Relaxed structures from a DFT study of the reaction O-AlEt2* + H2O → O-AlEt(OH)* + C2H6 (co-reactant's ligand exchange; following O-H* + AlEt3 → O-AlEt2* + C2H6; the grafted Al is bonded to one O and one OH of the surface) on α-cristobalite SiO2(101) with 4.9 single silanols per nm²

They can include metastable forms and reference structures, such as a clean host or a free molecule. Learned potentials proposed many of the starting structures, and made any amorphous part.

A slab (AlC4H27O65Si32), relaxed in r2SCAN+rVV10 with the first 40 atoms held:
129
Lattice="12.8567 0 0 -2.0524 12.6918 0 0 0 25" pbc="T T F"
H 7.08 2.814 6
H 3.353 5.987 6
H -0.375 9.16 6
H 8.755 12.333 6
H 1.73 0.184 6.474
H 10.859 3.357 6.474
H 7.132 6.53 6.474
H 3.405 9.703 6.474
O 5.86 1.102 7.332
O 2.133 4.275 7.332
O 11.262 7.448 7.332
O 7.535 10.621 7.332
Si 6.589 2.542 7.355
Si 2.862 5.715 7.355
Si -0.866 8.888 7.355
Si 8.264 12.061 7.355
Si 2.254 0.295 7.843
O 9.267 0.518 7.774
Si 11.383 3.467 7.843
O 5.539 3.691 7.774
Si 7.656 6.64 7.843
O 1.812 6.864 7.774
Si 3.929 9.813 7.843
O 10.941 10.037 7.774
O 0 2.816 7.898
O 9.129 5.989 7.898
O 5.402 9.162 7.898
O 1.675 12.335 7.898
Si 5.232 0.017 8.345
O 2.383 1.84 8.29
Si 1.505 3.19 8.345
O 11.512 5.013 8.29
Si 10.634 6.363 8.345
O 7.785 8.186 8.29
Si 6.907 9.536 8.345
O 4.058 11.358 8.29
O 7.806 2.577 8.414
O 4.078 5.75 8.414
O 0.351 8.923 8.414
O 9.481 12.096 8.414
Si 9.11 1.722 8.841
Si 10.779 11.239 8.845
O 10.407 2.68 8.862
Si 5.377 4.89 8.855
O 6.678 5.849 8.864
Si 1.647 8.064 8.852
O 2.955 9.015 8.866
O -0.773 12.191 8.864
O 5.27 0.63 9.838
O 1.55 3.851 9.813
O 10.654 7.006 9.825
O 6.896 10.147 9.846
O 8.956 1.117 10.329
O 1.429 7.483 10.342
O 10.549 10.669 10.333
O 5.198 4.306 10.353
O 0.154 2.141 11.203
Si 4.638 0.366 11.299
Si 0.904 3.574 11.258
O 9.168 5.396 11.259
Si 10.001 6.781 11.28
Si 6.296 9.914 11.324
O 1.842 11.63 11.303
O 5.503 8.503 11.358
O 3.605 1.562 11.636
O -0.146 4.745 11.616
O 9.031 8.015 11.643
O 5.292 11.126 11.713
Si 9.494 1.393 11.829
Si -1.727 10.862 11.831
Si 5.695 4.479 11.887
Si 1.93 7.654 11.871
O -0.275 10.185 11.941
O 3.403 7.008 12.039
O 10.947 0.749 12.092
O 9.614 2.966 12.139
O 7.172 3.869 12.105
O -1.567 12.424 12.216
Si 12.501 1.102 12.342
O 5.798 6.045 12.284
O 2.075 9.197 12.305
O 5.821 0.43 12.412
O 2.073 3.592 12.376
Si 8.711 4.29 12.356
O 11.174 6.749 12.393
Si 4.922 7.393 12.385
O 7.475 9.947 12.425
Si 1.231 10.588 12.401
O 8.431 0.671 12.811
Si 3.371 2.705 12.759
O 4.659 3.682 12.843
Si -0.376 5.872 12.757
O 0.909 6.849 12.834
Si 8.826 9.141 12.791
O 10.093 10.14 12.838
Si 5.136 12.342 12.76
O -0.139 1.782 13.807
O 8.907 4.859 13.86
O 4.971 7.984 13.915
O 1.329 11.206 13.861
H 0.766 1.751 14.148
O 2.987 2.01 14.182
H 9.817 4.93 14.178
O -0.732 5.158 14.177
H -0.839 8.808 14.212
H -0.364 4.282 14.335
H 5.843 8.041 14.325
O 8.537 8.495 14.25
O 5.05 11.703 14.274
H 3.358 1.141 14.378
H 9.266 8.069 14.709
H 3.708 9.053 14.835
H 4.056 10.572 14.897
H 5.327 12.289 14.985
C -0.793 8.719 15.3
O 3.435 9.889 15.26
H 1.218 7.959 15.381
Al 1.631 10.478 15.451
H 5.16 0.569 15.618
H 11.587 7.767 15.568
H -1.415 9.523 15.706
C 0.655 8.801 15.807
C 5.038 0.171 16.632
H 0.848 12.564 16.661
C 1.755 11.95 16.757
H 0.668 8.622 16.89
H 3.902 12.313 16.873
H 5.004 1.033 17.304
H 1.711 11.557 17.78

A slab (AlC4H27O65Si32), relaxed in r2SCAN+rVV10 with the first 40 atoms held:
129
Lattice="12.8567 0 0 -2.0524 12.6918 0 0 0 25" pbc="T T F"
H 7.08 2.814 6
H 3.353 5.987 6
H -0.375 9.16 6
H 8.755 12.333 6
H 1.73 0.184 6.474
H 10.859 3.357 6.474
H 7.132 6.53 6.474
H 3.405 9.703 6.474
O 5.86 1.102 7.332
O 2.133 4.275 7.332
O 11.262 7.448 7.332
O 7.535 10.621 7.332
Si 6.589 2.542 7.355
Si 2.862 5.715 7.355
Si -0.866 8.888 7.355
Si 8.264 12.061 7.355
Si 2.254 0.295 7.843
O 9.267 0.518 7.774
Si 11.383 3.467 7.843
O 5.539 3.691 7.774
Si 7.656 6.64 7.843
O 1.812 6.864 7.774
Si 3.929 9.813 7.843
O 10.941 10.037 7.774
O 0 2.816 7.898
O 9.129 5.989 7.898
O 5.402 9.162 7.898
O 1.675 12.335 7.898
Si 5.232 0.017 8.345
O 2.383 1.84 8.29
Si 1.505 3.19 8.345
O 11.512 5.013 8.29
Si 10.634 6.363 8.345
O 7.785 8.186 8.29
Si 6.907 9.536 8.345
O 4.058 11.358 8.29
O 7.806 2.577 8.414
O 4.078 5.75 8.414
O 0.351 8.923 8.414
O 9.481 12.096 8.414
Si 9.11 1.722 8.842
Si 10.779 11.238 8.848
O 10.407 2.681 8.863
Si 5.378 4.891 8.851
O 6.677 5.851 8.863
Si 1.648 8.064 8.85
O 2.954 9.017 8.865
O -0.773 12.192 8.863
O 1.543 3.869 9.802
O 10.655 7.014 9.821
O 6.901 10.162 9.839
O 5.236 0.607 9.853
O 8.961 1.123 10.334
O 5.208 4.295 10.345
O 1.442 7.468 10.335
O 10.561 10.667 10.339
O 0.18 2.145 11.203
Si 0.896 3.595 11.245
Si 4.621 0.394 11.333
O 9.172 5.404 11.251
Si 9.999 6.793 11.274
O 5.47 8.549 11.337
Si 6.283 9.949 11.312
O 1.802 11.674 11.413
O -0.175 4.749 11.594
O 9.022 8.024 11.632
O 3.624 1.623 11.667
O 5.295 11.175 11.69
Si 9.509 1.401 11.831
Si -1.729 10.859 11.845
Si 5.716 4.506 11.869
Si 1.938 7.649 11.864
O -0.285 10.175 11.986
O 10.965 0.765 12.094
O 9.623 2.975 12.139
O 7.183 3.881 12.109
O 3.414 7.011 12.053
O 5.84 6.083 12.209
O -1.565 12.422 12.221
Si 12.522 1.11 12.344
O 2.075 3.659 12.347
O 2.08 9.196 12.277
O 5.825 0.46 12.426
Si 8.723 4.301 12.353
O 11.168 6.764 12.391
Si 4.939 7.409 12.356
O 7.458 9.964 12.419
Si 1.22 10.571 12.467
Si -0.384 5.876 12.743
O 8.458 0.672 12.822
Si 3.373 2.791 12.762
O 4.669 3.757 12.847
O 0.911 6.838 12.814
Si 8.805 9.147 12.78
O 10.072 10.143 12.843
Si 5.138 12.372 12.765
O -0.113 1.794 13.806
O 8.93 4.88 13.853
O 5.043 7.965 13.897
O 1.322 11.079 13.966
H 0.798 1.783 14.136
O 2.94 2.176 14.199
H 9.843 4.926 14.168
O -0.741 5.154 14.158
O 8.486 8.488 14.231
H -0.356 4.286 14.322
H 5.93 7.997 14.28
H -0.833 8.744 14.27
O 5.025 11.761 14.291
H 3.48 1.517 14.65
H 9.178 7.98 14.663
H 3.857 8.997 14.771
H 4.085 10.538 14.906
H 5.755 11.999 14.868
H 1.27 7.724 15.231
O 3.517 9.795 15.226
C -0.722 8.546 15.339
H -1.217 7.589 15.548
Al 1.686 10.258 15.497
C 0.758 8.54 15.757
H 4.659 0.546 15.88
H -1.287 9.326 15.86
H 2.922 0.641 16.25
C 3.895 0.331 16.641
H 0.829 8.277 16.821
C 1.813 11.534 16.996
H 4.112 0.984 17.492
H 2.717 11.277 17.566
H 0.99 11.356 17.699

A slab (AlC4H27O65Si32), relaxed in r2SCAN+rVV10 with the first 40 atoms held:
129
Lattice="12.8567 0 0 -2.0524 12.6918 0 0 0 25" pbc="T T F"
H 7.08 2.814 6
H 3.353 5.987 6
H -0.375 9.16 6
H 8.755 12.333 6
H 1.73 0.184 6.474
H 10.859 3.357 6.474
H 7.132 6.53 6.474
H 3.405 9.703 6.474
O 5.86 1.102 7.332
O 2.133 4.275 7.332
O 11.262 7.448 7.332
O 7.535 10.621 7.332
Si 6.589 2.542 7.355
Si 2.862 5.715 7.355
Si -0.866 8.888 7.355
Si 8.264 12.061 7.355
Si 2.254 0.295 7.843
O 9.267 0.518 7.774
Si 11.383 3.467 7.843
O 5.539 3.691 7.774
Si 7.656 6.64 7.843
O 1.812 6.864 7.774
Si 3.929 9.813 7.843
O 10.941 10.037 7.774
O 0 2.816 7.898
O 9.129 5.989 7.898
O 5.402 9.162 7.898
O 1.675 12.335 7.898
Si 5.232 0.017 8.345
O 2.383 1.84 8.29
Si 1.505 3.19 8.345
O 11.512 5.013 8.29
Si 10.634 6.363 8.345
O 7.785 8.186 8.29
Si 6.907 9.536 8.345
O 4.058 11.358 8.29
O 7.806 2.577 8.414
O 4.078 5.75 8.414
O 0.351 8.923 8.414
O 9.481 12.096 8.414
Si 9.106 1.719 8.849
Si 5.381 4.895 8.85
Si 10.773 11.235 8.847
O 10.409 2.674 8.865
O 6.682 5.85 8.864
Si 1.65 8.066 8.855
O 2.954 9.019 8.862
O -0.777 12.189 8.867
O 5.255 0.649 9.831
O 1.521 3.79 9.846
O 10.678 7.013 9.818
O 6.924 10.189 9.822
O 8.921 1.138 10.346
O 10.504 10.642 10.322
O 5.213 4.329 10.354
O 1.472 7.489 10.354
O 9.305 5.278 11.211
O 5.535 8.48 11.229
O 1.785 11.653 11.241
Si 4.608 0.375 11.284
O 0.127 2.13 11.348
Si 0.905 3.549 11.315
Si 10.034 6.723 11.261
Si 6.301 9.903 11.277
O 3.602 1.591 11.648
O 8.971 7.882 11.619
O -0.111 4.75 11.67
O 5.265 11.076 11.682
Si 11.084 10.769 11.825
Si 9.443 1.318 11.867
Si 5.739 4.529 11.873
Si 1.973 7.701 11.883
O -0.302 10.127 11.878
O 10.902 0.66 12.071
O 7.214 3.915 12.088
O 3.448 7.078 12.095
O 9.585 2.874 12.271
O 5.835 6.086 12.286
O 2.08 9.255 12.286
Si 1.181 10.608 12.347
O -1.644 12.323 12.26
O 5.794 0.41 12.392
Si 12.447 1.013 12.387
O 2.092 3.576 12.42
Si 8.763 4.261 12.355
O 11.197 6.764 12.383
Si 4.987 7.459 12.369
O 7.486 9.922 12.378
O 8.389 0.556 12.829
Si 3.439 2.751 12.763
O 4.717 3.724 12.831
Si -0.339 5.918 12.772
O 0.945 6.891 12.838
Si 8.777 9.025 12.752
O 10.081 9.978 12.825
Si 5.066 12.256 12.765
O 8.972 4.958 13.815
O 5.17 8.169 13.826
O 1.189 11.293 13.764
O -0.151 1.643 13.873
H 9.872 4.921 14.168
O -0.716 5.268 14.218
H 6.065 8.148 14.192
O 8.41 8.331 14.179
O 3.31 2.102 14.263
H 8.765 7.451 14.344
H 4.786 10.678 14.342
O 4.815 11.64 14.264
H 2.45 1.706 14.456
H -0.148 1.026 14.613
H -0.154 4.567 14.559
H 4.432 0.928 15.076
H 1.01 8.446 15.102
H 3.478 12.469 15.151
Al 1.258 11.495 15.494
O 4.702 0.117 15.561
H -1.222 11.966 15.573
H 1.653 0.773 15.978
H 2.987 9.702 16.062
C 1.093 8.673 16.168
C -0.388 12.379 16.163
C 1.967 9.914 16.414
H 0.074 8.817 16.54
H 1.484 7.773 16.654
H 2.068 10.086 17.492
C -0.655 12.146 17.658
H -0.694 11.079 17.887
H -1.595 12.585 18.003
H 0.143 12.57 18.272

A slab (AlC4H27O65Si32), relaxed in r2SCAN+rVV10 with the first 40 atoms held:
129
Lattice="12.8567 0 0 -2.0524 12.6918 0 0 0 25" pbc="T T F"
H 7.08 2.814 6
H 3.353 5.987 6
H -0.375 9.16 6
H 8.755 12.333 6
H 1.73 0.184 6.474
H 10.859 3.357 6.474
H 7.132 6.53 6.474
H 3.405 9.703 6.474
O 5.86 1.102 7.332
O 2.133 4.275 7.332
O 11.262 7.448 7.332
O 7.535 10.621 7.332
Si 6.589 2.542 7.355
Si 2.862 5.715 7.355
Si -0.866 8.888 7.355
Si 8.264 12.061 7.355
Si 2.254 0.294 7.843
O 9.266 0.518 7.774
Si 11.383 3.467 7.843
O 5.539 3.691 7.774
Si 7.656 6.64 7.843
O 1.812 6.864 7.774
Si 3.929 9.813 7.843
O 10.942 10.037 7.774
O 0 2.816 7.898
O 9.129 5.989 7.898
O 5.402 9.162 7.898
O 1.675 12.335 7.898
Si 5.232 0.017 8.345
O 2.383 1.84 8.29
Si 1.505 3.19 8.345
O 11.512 5.013 8.29
Si 10.634 6.363 8.345
O 7.785 8.186 8.29
Si 6.907 9.536 8.345
O 4.058 11.358 8.29
O 7.806 2.577 8.414
O 4.078 5.75 8.414
O 0.351 8.923 8.414
O 9.48 12.096 8.414
Si 1.645 8.064 8.844
Si 9.106 1.719 8.857
O 10.407 2.675 8.864
Si 5.377 4.891 8.855
O 6.678 5.85 8.865
O 2.956 9.011 8.867
Si 10.786 11.238 8.854
O -0.777 12.202 8.861
O 5.245 0.685 9.815
O 1.529 3.854 9.81
O 10.649 7.009 9.824
O 6.905 10.142 9.842
O 1.399 7.461 10.319
O 8.932 1.151 10.364
O 5.193 4.321 10.357
O 10.648 10.657 10.354
O 0.078 2.184 11.216
Si 0.857 3.602 11.247
O 9.205 5.349 11.246
O 1.809 11.672 11.219
Si 4.588 0.42 11.264
Si 9.997 6.762 11.274
Si 6.309 9.938 11.323
O 5.528 8.524 11.416
O 3.559 1.606 11.642
O -0.169 4.8 11.587
O 8.987 7.97 11.638
O 5.29 11.146 11.66
Si 1.919 7.668 11.833
Si 9.429 1.367 11.894
Si 5.671 4.509 11.894
Si -1.692 10.892 11.878
O 3.384 6.995 11.989
O 10.898 0.757 12.142
O 7.148 3.91 12.128
O 2.107 9.221 12.196
O -0.228 10.291 12.156
O -1.613 12.465 12.224
O 9.532 2.933 12.27
O 5.773 6.071 12.3
O 5.785 0.474 12.362
Si 12.451 1.137 12.363
O 2.026 3.632 12.36
Si 8.689 4.305 12.38
O 11.16 6.782 12.396
Si 4.886 7.411 12.394
O 7.519 10.005 12.393
Si 1.34 10.643 12.403
Si -0.382 5.911 12.748
Si 5.04 12.315 12.745
Si 3.325 2.759 12.761
O 4.629 3.715 12.843
O 0.896 6.902 12.828
Si 8.837 9.131 12.757
O 10.106 10.119 12.826
O 8.384 0.581 12.861
O -0.166 1.819 13.823
O 8.889 4.994 13.844
O 1.731 11.284 13.799
O 4.933 8.01 13.918
H 0.744 1.779 14.156
O 2.896 2.136 14.195
H 9.79 4.982 14.193
O -0.724 5.186 14.163
O 8.595 8.503 14.236
O 4.673 11.619 14.199
H -0.343 4.316 14.326
H 8.608 7.546 14.339
H 4.151 7.884 14.47
H 5.398 11.009 14.635
H 3.521 1.606 14.708
H 2.362 8.374 14.691
H 5.928 9.173 14.837
H 7.212 9.955 15.127
Al 2.926 11.47 15.074
H 5.234 1.339 15.298
O 6.256 9.992 15.26
C 2.169 8.662 15.731
H 1.106 8.915 15.74
C 4.952 0.528 15.989
C 3.034 9.844 16.194
H 4.071 9.52 16.339
H 3.965 0.783 16.4
H 2.288 7.767 16.351
H 6.98 0.318 16.785
C 5.971 0.541 17.144
H 2.71 10.127 17.204
H 6.02 1.506 17.656
H 3.676 12.478 17.896

A slab (AlC4H25O64Si32), relaxed in r2SCAN+rVV10 with the first 40 atoms held:
126
Lattice="12.8567 0 0 -2.0524 12.6918 0 0 0 25" pbc="T T F"
H 7.08 2.814 6
H 3.353 5.987 6
H -0.375 9.16 6
H 8.755 12.333 6
H 1.73 0.184 6.474
H 10.859 3.357 6.474
H 7.132 6.53 6.474
H 3.405 9.703 6.474
O 5.86 1.102 7.332
O 2.133 4.275 7.332
O 11.262 7.448 7.332
O 7.535 10.621 7.332
Si 6.589 2.542 7.355
Si 2.862 5.715 7.355
Si -0.866 8.888 7.355
Si 8.264 12.061 7.355
Si 2.254 0.294 7.843
O 9.266 0.518 7.774
Si 11.383 3.467 7.843
O 5.539 3.691 7.774
Si 7.656 6.64 7.843
O 1.812 6.864 7.774
Si 3.929 9.813 7.843
O 10.942 10.037 7.774
O 0 2.816 7.898
O 9.129 5.989 7.898
O 5.402 9.162 7.898
O 1.675 12.335 7.898
Si 5.232 0.017 8.345
O 2.383 1.84 8.29
Si 1.505 3.19 8.345
O 11.512 5.013 8.29
Si 10.634 6.363 8.345
O 7.785 8.186 8.29
Si 6.907 9.536 8.345
O 4.058 11.358 8.29
O 7.806 2.577 8.414
O 4.078 5.75 8.414
O 0.351 8.923 8.414
O 9.48 12.096 8.414
Si 9.105 1.718 8.857
O 10.406 2.674 8.866
Si 5.378 4.895 8.856
O 6.681 5.848 8.863
Si 1.65 8.065 8.852
O 2.953 9.02 8.862
Si 10.782 11.237 8.856
O -0.778 12.199 8.861
O 5.219 0.668 9.824
O 1.506 3.838 9.82
O 10.639 7.001 9.826
O 6.958 10.193 9.812
O 1.463 7.472 10.341
O 8.91 1.144 10.361
O 5.194 4.352 10.369
O 10.614 10.652 10.353
O 5.457 8.527 11.176
Si 6.254 9.934 11.227
Si 4.523 0.453 11.265
O 0.016 2.214 11.255
Si 0.813 3.625 11.256
O 9.185 5.355 11.269
Si 9.963 6.778 11.269
O 1.661 11.752 11.252
O 5.218 11.143 11.521
O 3.566 1.699 11.624
O -0.191 4.849 11.575
O 8.944 7.991 11.591
Si 9.368 1.352 11.903
Si 5.644 4.582 11.91
Si 1.916 7.739 11.875
Si 11.068 10.887 11.896
O 10.839 0.764 12.178
O 7.107 3.968 12.188
O 3.392 7.138 12.15
O 2.039 9.31 12.184
O -0.331 10.288 12.21
O -1.693 12.465 12.225
O 9.449 2.914 12.286
O 5.767 6.15 12.289
O 5.724 0.446 12.368
Si 12.393 1.147 12.388
O 1.972 3.66 12.381
Si 8.662 4.319 12.41
O 11.119 6.82 12.4
Si 4.936 7.529 12.353
O 7.381 9.969 12.384
Si 1.226 10.695 12.43
Si -0.407 5.962 12.737
Si 8.717 9.118 12.736
Si 4.979 12.258 12.654
O 8.312 0.525 12.836
Si 3.301 2.825 12.765
O 0.863 6.958 12.824
O 9.979 10.12 12.824
O 4.576 3.819 12.853
O 5.19 8.31 13.772
O 1.607 11.327 13.834
O -0.211 1.803 13.855
O 8.918 4.99 13.871
O 4.587 11.388 14.038
H 6.078 8.211 14.145
H 4.93 10.475 14.07
H 0.698 1.76 14.183
O 2.909 2.166 14.193
H 9.83 4.957 14.192
O -0.756 5.236 14.152
O 8.352 8.405 14.155
H -0.292 4.423 14.373
H 8.778 7.568 14.365
H 3.562 1.653 14.685
H 2.749 8.222 14.805
H 5.372 1.322 15.092
Al 2.855 11.462 15.057
H 1.232 8.822 15.453
C 2.275 8.617 15.706
C 5.128 0.563 15.851
C 2.996 9.877 16.207
H 7.213 0.266 16.442
H 4.209 0.902 16.35
H 2.277 7.81 16.444
H 4.045 9.636 16.425
C 6.263 0.563 16.892
H 2.582 10.163 17.184
H 6.416 1.544 17.348
H 4.007 12.548 17.7

A slab (AlC2H21O65Si32), relaxed in r2SCAN+rVV10 with the first 40 atoms held:
121
Lattice="12.8567 0 0 -2.0524 12.6918 0 0 0 25" pbc="T T F"
H 7.08 2.814 6
H 3.353 5.987 6
H -0.375 9.16 6
H 8.755 12.333 6
H 1.73 0.184 6.474
H 10.859 3.357 6.474
H 7.132 6.53 6.474
H 3.405 9.703 6.474
O 5.86 1.102 7.332
O 2.133 4.275 7.332
O 11.262 7.448 7.332
O 7.535 10.621 7.332
Si 6.589 2.542 7.355
Si 2.862 5.715 7.355
Si -0.866 8.888 7.355
Si 8.264 12.061 7.355
Si 2.254 0.295 7.843
O 9.267 0.518 7.774
Si 11.383 3.467 7.843
O 5.539 3.691 7.774
Si 7.656 6.64 7.843
O 1.812 6.864 7.774
Si 3.929 9.813 7.843
O 10.941 10.037 7.774
O 0 2.816 7.898
O 9.129 5.989 7.898
O 5.402 9.162 7.898
O 1.675 12.335 7.898
Si 5.232 0.017 8.345
O 2.383 1.84 8.29
Si 1.505 3.19 8.345
O 11.512 5.013 8.29
Si 10.634 6.363 8.345
O 7.785 8.186 8.29
Si 6.907 9.536 8.345
O 4.058 11.358 8.29
O 7.806 2.577 8.414
O 4.078 5.75 8.414
O 0.351 8.923 8.414
O 9.481 12.096 8.414
Si 9.105 1.718 8.856
O 10.406 2.674 8.865
Si 5.378 4.894 8.855
O 6.681 5.849 8.863
Si 1.65 8.063 8.851
O 2.952 9.02 8.863
Si 10.781 11.236 8.855
O -0.777 12.196 8.862
O 5.219 0.675 9.818
O 1.515 3.829 9.824
O 10.647 7.002 9.825
O 6.94 10.192 9.816
O 1.463 7.462 10.336
O 8.92 1.148 10.365
O 5.194 4.349 10.365
O 10.599 10.653 10.351
O 5.456 8.522 11.191
Si 6.254 9.928 11.241
O 1.67 11.746 11.235
Si 4.515 0.461 11.254
O 0.033 2.197 11.256
Si 0.834 3.608 11.265
O 9.191 5.345 11.252
Si 9.971 6.767 11.265
O 3.554 1.697 11.616
O -0.178 4.831 11.576
O 8.948 7.975 11.588
O 5.22 11.131 11.569
Si 9.381 1.36 11.906
Si 5.642 4.571 11.908
Si 1.917 7.725 11.869
Si 11.065 10.875 11.89
O 10.849 0.769 12.191
O 7.111 3.962 12.175
O 3.392 7.124 12.15
O 2.044 9.298 12.169
O -0.329 10.269 12.171
O -1.693 12.447 12.236
O 5.722 0.46 12.35
O 9.459 2.921 12.295
O 5.771 6.14 12.289
Si 12.409 1.14 12.396
O 1.98 3.643 12.4
Si 8.662 4.321 12.4
O 11.124 6.801 12.397
Si 4.934 7.515 12.36
O 7.394 9.957 12.387
Si 1.224 10.68 12.395
Si -0.4 5.944 12.735
Si 8.725 9.098 12.737
Si 4.976 12.287 12.657
O 8.317 0.538 12.837
Si 3.309 2.8 12.794
O 4.58 3.809 12.849
O 0.863 6.951 12.823
O 9.988 10.099 12.825
O 5.178 8.286 13.787
O 1.588 11.3 13.808
O -0.181 1.798 13.86
O 8.912 5.012 13.856
H 6.072 8.2 14.149
O 4.55 11.473 14.077
H 0.735 1.759 14.177
O 2.965 2.125 14.209
H 9.824 4.978 14.177
O -0.743 5.213 14.15
O 8.365 8.375 14.153
H 4.907 10.57 14.154
H -0.315 4.371 14.335
H 8.735 7.499 14.312
H 3.64 1.558 14.674
Al 2.8 11.585 15.008
H 2.841 8.441 15.073
O 4.764 0.592 15.377
H 1.296 8.979 15.708
C 2.353 8.86 15.956
H 5.195 0.98 16.137
C 2.987 10.199 16.37
H 4.039 10.039 16.642
H 2.421 8.106 16.744
H 2.516 10.55 17.298

A slab (AlC2H21O65Si32), relaxed in r2SCAN+rVV10 with the first 40 atoms held:
121
Lattice="12.8567 0 0 -2.0524 12.6918 0 0 0 25" pbc="T T F"
H 7.08 2.814 6
H 3.353 5.987 6
H -0.375 9.16 6
H 8.755 12.333 6
H 1.73 0.184 6.474
H 10.859 3.357 6.474
H 7.132 6.53 6.474
H 3.405 9.703 6.474
O 5.86 1.102 7.332
O 2.133 4.275 7.332
O 11.262 7.448 7.332
O 7.535 10.621 7.332
Si 6.589 2.542 7.355
Si 2.862 5.715 7.355
Si -0.866 8.888 7.355
Si 8.264 12.061 7.355
Si 2.254 0.295 7.843
O 9.267 0.518 7.774
Si 11.383 3.467 7.843
O 5.539 3.691 7.774
Si 7.656 6.64 7.843
O 1.812 6.864 7.774
Si 3.929 9.813 7.843
O 10.941 10.037 7.774
O 0 2.816 7.898
O 9.129 5.989 7.898
O 5.402 9.162 7.898
O 1.675 12.335 7.898
Si 5.232 0.017 8.345
O 2.383 1.84 8.29
Si 1.505 3.19 8.345
O 11.512 5.013 8.29
Si 10.634 6.363 8.345
O 7.785 8.186 8.29
Si 6.907 9.536 8.345
O 4.058 11.358 8.29
O 7.806 2.577 8.414
O 4.078 5.75 8.414
O 0.351 8.923 8.414
O 9.481 12.096 8.414
Si 1.65 8.063 8.85
Si 9.106 1.719 8.856
O 10.407 2.675 8.865
Si 5.378 4.894 8.855
O 6.681 5.849 8.862
O 2.952 9.02 8.863
Si 10.782 11.236 8.855
O -0.777 12.196 8.862
O 5.217 0.673 9.819
O 1.516 3.833 9.822
O 10.647 7.004 9.824
O 6.939 10.19 9.818
O 1.457 7.459 10.334
O 8.923 1.15 10.364
O 5.196 4.349 10.366
O 10.605 10.653 10.352
O 5.456 8.527 11.203
Si 6.256 9.931 11.246
Si 4.519 0.464 11.258
O 0.039 2.2 11.256
Si 0.836 3.613 11.263
O 9.19 5.352 11.252
Si 9.972 6.772 11.264
O 1.678 11.748 11.255
O 3.556 1.701 11.617
O -0.18 4.833 11.574
O 8.951 7.982 11.588
O 5.226 11.138 11.574
Si 9.389 1.366 11.903
Si 5.646 4.571 11.908
Si 1.918 7.718 11.864
Si 11.072 10.877 11.891
O 3.392 7.112 12.136
O 10.855 0.773 12.188
O 7.115 3.961 12.175
O 2.048 9.29 12.168
O -0.324 10.271 12.18
O -1.686 12.45 12.234
O 5.729 0.471 12.349
O 9.468 2.927 12.289
O 5.774 6.14 12.289
Si 12.415 1.142 12.395
O 1.983 3.653 12.396
Si 8.665 4.324 12.398
O 11.126 6.805 12.397
Si 4.931 7.511 12.362
O 7.396 9.961 12.391
Si 1.232 10.672 12.406
Si -0.4 5.945 12.734
Si 8.729 9.103 12.74
Si 4.984 12.299 12.658
O 8.325 0.55 12.838
Si 3.31 2.806 12.793
O 0.866 6.948 12.825
O 9.993 10.104 12.826
O 4.584 3.809 12.851
O 5.155 8.272 13.797
O 1.599 11.267 13.83
O -0.176 1.798 13.86
O 8.916 5.01 13.857
O -0.746 5.216 14.15
O 4.561 11.495 14.082
H 0.741 1.764 14.176
O 2.958 2.132 14.207
H 9.828 4.974 14.178
H 6.044 8.181 14.17
O 8.374 8.381 14.156
H 4.921 10.594 14.167
H -0.308 4.38 14.342
H 8.754 7.511 14.32
H 3.634 1.564 14.675
Al 2.812 11.602 15.014
O 4.75 0.61 15.367
H 3.416 9.349 15.993
H 5.193 1.005 16.118
C 3.134 10.313 16.436
H 2.189 10.111 16.955
H 5.17 10.926 16.983
C 4.2 10.743 17.456
H 3.918 11.671 17.963
H 4.363 9.994 18.235
